Relaxed structures: Pm-3n V3Sn(100) on Fm-3m TaC(100)

2 cells of V3Sn(100) on 5 of TaC(100), with [01-1] along [01-3]; the film is strained by +1.1% and +1.1% in the plane and −0.8% along its normal. The learned potential PET-MAD placed the film on the substrate, for up to three pairs of terminations. DFT then relaxed up to 6 Å on each side of the interface, with the rest of the substrate held and the rest of the film rigid, and the same atoms of each slab alone.

The interface (30 C, 10 Sn, 30 Ta and 30 V atoms), relaxed in r2SCAN+rVV10:
100
Lattice="3.1504 6.3008 0 -6.3008 3.1504 0 0 0 38.4" pbc="T T F"
C -6.297 3.153 7.229
C -3.147 3.153 7.229
C 0.004 3.153 7.229
C -3.147 6.303 7.229
C 0.004 6.303 7.229
Ta -1.571 1.579 7.451
Ta -4.721 4.73 7.451
Ta -1.571 4.73 7.451
Ta 1.579 4.73 7.451
Ta -1.571 7.88 7.451
C -1.575 1.576 9.509
C -4.725 4.726 9.509
C -1.575 4.726 9.509
C 1.576 4.726 9.509
C -1.574 7.876 9.509
Ta 0 0 9.588
Ta -3.15 3.15 9.588
Ta 0 3.15 9.588
Ta -3.15 6.301 9.588
Ta 0 6.301 9.588
C 0 0 11.76
Ta -1.575 1.575 11.76
C -3.15 3.15 11.76
C 0 3.15 11.76
Ta -4.726 4.726 11.76
Ta -1.575 4.726 11.76
Ta 1.575 4.726 11.76
C -3.15 6.301 11.76
C 0 6.301 11.76
Ta -1.575 7.876 11.76
Ta 0 0.002 13.982
C -1.576 1.576 13.968
Ta -0.001 3.148 13.982
Ta -3.151 3.15 13.98
C -4.725 4.724 13.968
C -1.578 4.727 13.991
C 1.575 4.726 13.964
Ta -3.155 6.3 13.979
Ta 0.003 6.302 13.98
C -1.573 7.875 13.991
Ta -1.557 1.582 16.218
C -6.293 3.148 16.206
C -3.15 3.15 16.232
C -0.007 3.153 16.206
Ta -4.743 4.719 16.218
Ta -1.59 4.72 16.237
Ta 1.575 4.725 16.152
C -3.143 6.297 16.194
C -0.007 6.305 16.194
Ta -1.561 7.882 16.237
Ta -3.175 6.333 18.325
Ta 0.025 6.268 18.325
C -1.577 1.57 18.37
Ta -3.151 3.15 18.414
Ta 0.003 3.226 18.379
C -4.723 4.731 18.37
C 1.575 4.726 18.366
Ta -3.154 9.375 18.379
C -1.574 4.747 18.544
C -1.577 7.854 18.544
V -1.56 1.282 20.303
V -4.74 5.02 20.304
V -1.429 5.139 20.631
V -1.723 7.458 20.635
Sn 1.576 4.725 21.111
Sn -3.151 3.149 21.422
V -0.363 2.907 21.584
V -5.937 3.393 21.581
V -4.028 5.526 22.547
V 0.881 7.074 22.546
Sn -1.572 6.297 23.523
V -4.359 2.762 23.815
V -1.94 3.53 23.816
V 0.436 4.344 23.751
V -3.581 8.25 23.753
Sn 0.003 1.572 23.881
V -3.878 5.53 24.94
V 0.734 7.064 24.941
V -0.402 2.768 26.212
Sn -3.15 3.145 26.212
V -5.903 3.522 26.211
Sn 1.575 4.72 26.212
V -1.177 5.097 26.211
V -1.978 7.494 26.212
V -3.932 5.511 27.443
V 0.793 7.086 27.443
Sn 0.006 1.574 28.562
Sn -1.569 6.299 28.562
V -4.337 2.754 28.717
V -1.955 3.548 28.71
V 0.389 4.329 28.717
V -3.53 8.274 28.71
V -3.93 5.512 29.939
V 0.795 7.087 29.939
V -0.387 2.769 30.878
V -5.895 3.538 30.881
V -1.17 5.113 30.881
V -1.962 7.495 30.878
Sn -3.138 3.149 31.313
Sn 1.587 4.724 31.313

The strained slab of Pm-3n V3Sn(100) alone (10 Sn and 30 V atoms), relaxed in r2SCAN+rVV10:
40
Lattice="3.1504 6.3008 0 -6.3008 3.1504 0 0 0 25.6" pbc="T T F"
V -1.285 1.14 7.26
V -5.005 5.151 7.259
Sn -3.144 3.146 7.994
Sn 1.581 4.721 7.994
V -1.271 5.402 8.326
V -1.866 7.19 8.328
V -0.433 2.89 8.557
V -5.855 3.402 8.556
V -3.989 5.49 9.439
V 0.851 7.103 9.439
V -4.293 2.786 10.713
V -1.996 3.502 10.713
V 0.448 4.317 10.712
V -3.585 8.272 10.713
Sn 0.007 1.569 10.834
Sn -1.568 6.295 10.846
V -3.959 5.497 11.978
V 0.825 7.091 11.979
V -0.397 2.765 13.207
Sn -3.145 3.142 13.207
V -5.897 3.519 13.206
Sn 1.581 4.718 13.207
V -1.172 5.094 13.206
V -1.972 7.491 13.207
V -3.927 5.508 14.438
V 0.799 7.083 14.438
Sn 0.011 1.571 15.557
Sn -1.564 6.296 15.557
V -4.331 2.751 15.712
V -1.949 3.545 15.705
V 0.395 4.326 15.712
V -3.525 8.271 15.705
V -3.925 5.509 16.934
V 0.801 7.084 16.934
V -0.382 2.766 17.873
V -5.89 3.535 17.876
V -1.164 5.11 17.876
V -1.957 7.492 17.873
Sn -3.133 3.146 18.308
Sn 1.593 4.722 18.308

The interface (30 C, 10 Sn, 30 Ta and 30 V atoms), relaxed in r2SCAN+rVV10:
100
Lattice="3.1504 6.3008 0 -6.3008 3.1504 0 0 0 38.4" pbc="T T F"
C -6.297 3.153 7.106
C -3.147 3.153 7.106
C 0.004 3.153 7.106
C -3.147 6.303 7.106
C 0.004 6.303 7.106
Ta -1.571 1.579 7.328
Ta -4.721 4.73 7.328
Ta -1.571 4.73 7.328
Ta 1.579 4.73 7.328
Ta -1.571 7.88 7.328
C -1.575 1.576 9.386
C -4.725 4.726 9.386
C -1.575 4.726 9.386
C 1.576 4.726 9.386
C -1.574 7.876 9.386
Ta 0 0 9.465
Ta -3.15 3.15 9.465
Ta 0 3.15 9.465
Ta -3.15 6.301 9.465
Ta 0 6.301 9.465
C 0 0 11.637
Ta -1.575 1.575 11.637
C -3.15 3.15 11.637
C 0 3.15 11.637
Ta -4.726 4.726 11.637
Ta -1.575 4.726 11.637
Ta 1.575 4.726 11.637
C -3.15 6.301 11.637
C 0 6.301 11.637
Ta -1.575 7.876 11.637
C -1.575 4.725 13.838
C 1.579 4.726 13.845
C -1.574 1.573 13.863
Ta -6.298 3.15 13.856
Ta -3.149 3.149 13.87
Ta 0.002 3.15 13.859
C -4.728 4.724 13.865
Ta -3.152 6.301 13.862
Ta -0.005 6.304 13.864
C -1.575 7.878 13.861
Ta -1.608 4.735 16.031
Ta 1.594 4.722 16.038
Ta -1.558 1.576 16.133
C -3.153 3.145 16.085
C -0.002 3.144 16.067
C -6.292 3.152 16.117
Ta -4.739 4.716 16.131
C -3.154 6.3 16.093
C 0.003 6.307 16.058
Ta -1.564 7.878 16.111
Ta -3.107 3.183 18.234
Ta -0.022 3.242 18.21
Ta -0.011 6.222 18.17
Ta -3.153 6.296 18.231
C -1.579 4.723 18.297
C 1.582 4.725 18.252
Ta -3.134 9.397 18.335
C -1.558 1.561 18.376
C -4.762 4.745 18.379
C -1.535 7.846 18.4
V -1.375 1.507 20.367
V -5.195 5.133 20.371
V -1.181 7.39 20.39
Sn 1.34 4.995 20.623
Sn -3.218 3.417 21.009
V -3.016 6.146 21.064
V -2.639 9.031 21.746
V -0.974 4.473 21.935
Sn -0.092 2.006 22.967
V 1.089 6.302 23.071
V 1.869 4.02 23.151
V -3.641 4.857 23.195
Sn -1.63 6.834 23.176
V -2.76 2.354 23.328
V -0.947 4.369 24.272
V -2.535 9.124 24.351
V -1.355 1.667 25.575
V 1.045 2.464 25.575
Sn -3.308 3.639 25.575
Sn 1.417 5.214 25.575
V -2.93 6.392 25.575
V -0.53 7.189 25.575
V -5.671 2.851 26.778
V -0.945 4.427 26.778
Sn -0.156 2.063 27.954
V -2.911 2.446 28.019
V 1.815 4.021 28.019
V -3.706 4.831 28.022
V 1.02 6.406 28.022
Sn -1.732 6.789 27.954
V -5.671 2.853 29.322
V -0.946 4.429 29.322
V -1.187 1.718 30.409
V 0.879 2.406 30.408
V -2.762 6.444 30.409
V -0.697 7.132 30.408
Sn -3.305 3.636 30.577
Sn 1.421 5.211 30.577
V -5.672 2.864 31.46
V -0.947 4.439 31.46

The strained slab of Pm-3n V3Sn(100) alone (10 Sn and 30 V atoms), relaxed in r2SCAN+rVV10:
40
Lattice="3.1504 6.3008 0 -6.3008 3.1504 0 0 0 24" pbc="T T F"
Sn -3.088 3.379 6.418
Sn 1.635 4.954 6.418
V -1.299 1.349 6.96
V -4.879 5.406 6.959
V -2.882 6.075 6.971
V -0.147 6.985 6.971
V -0.733 4.188 7.869
V -2.305 8.902 7.86
V -2.704 2.222 9.068
V -3.482 4.561 9.057
V 1.242 6.135 9.057
V -4.278 6.949 9.067
Sn 0.056 1.82 9.214
Sn -1.519 6.544 9.22
V -0.732 4.179 10.343
V -2.308 8.908 10.338
V -1.146 1.428 11.589
Sn -3.099 3.401 11.589
Sn 1.627 4.976 11.589
V -5.047 5.376 11.589
V -2.721 6.154 11.589
V -0.321 6.951 11.589
V -0.736 4.189 12.792
V -2.311 8.914 12.792
Sn 0.053 1.825 13.968
V -2.701 2.207 14.033
V -3.496 4.593 14.036
V 1.229 6.168 14.036
Sn -1.522 6.551 13.968
V -4.277 6.933 14.033
V -0.736 4.191 15.336
V -2.312 8.916 15.336
V -0.978 1.48 16.424
V -5.213 5.318 16.422
V -2.553 6.206 16.424
V -0.487 6.894 16.422
Sn -3.095 3.398 16.592
Sn 1.63 4.973 16.592
V -0.737 4.201 17.474
V -2.313 8.927 17.474
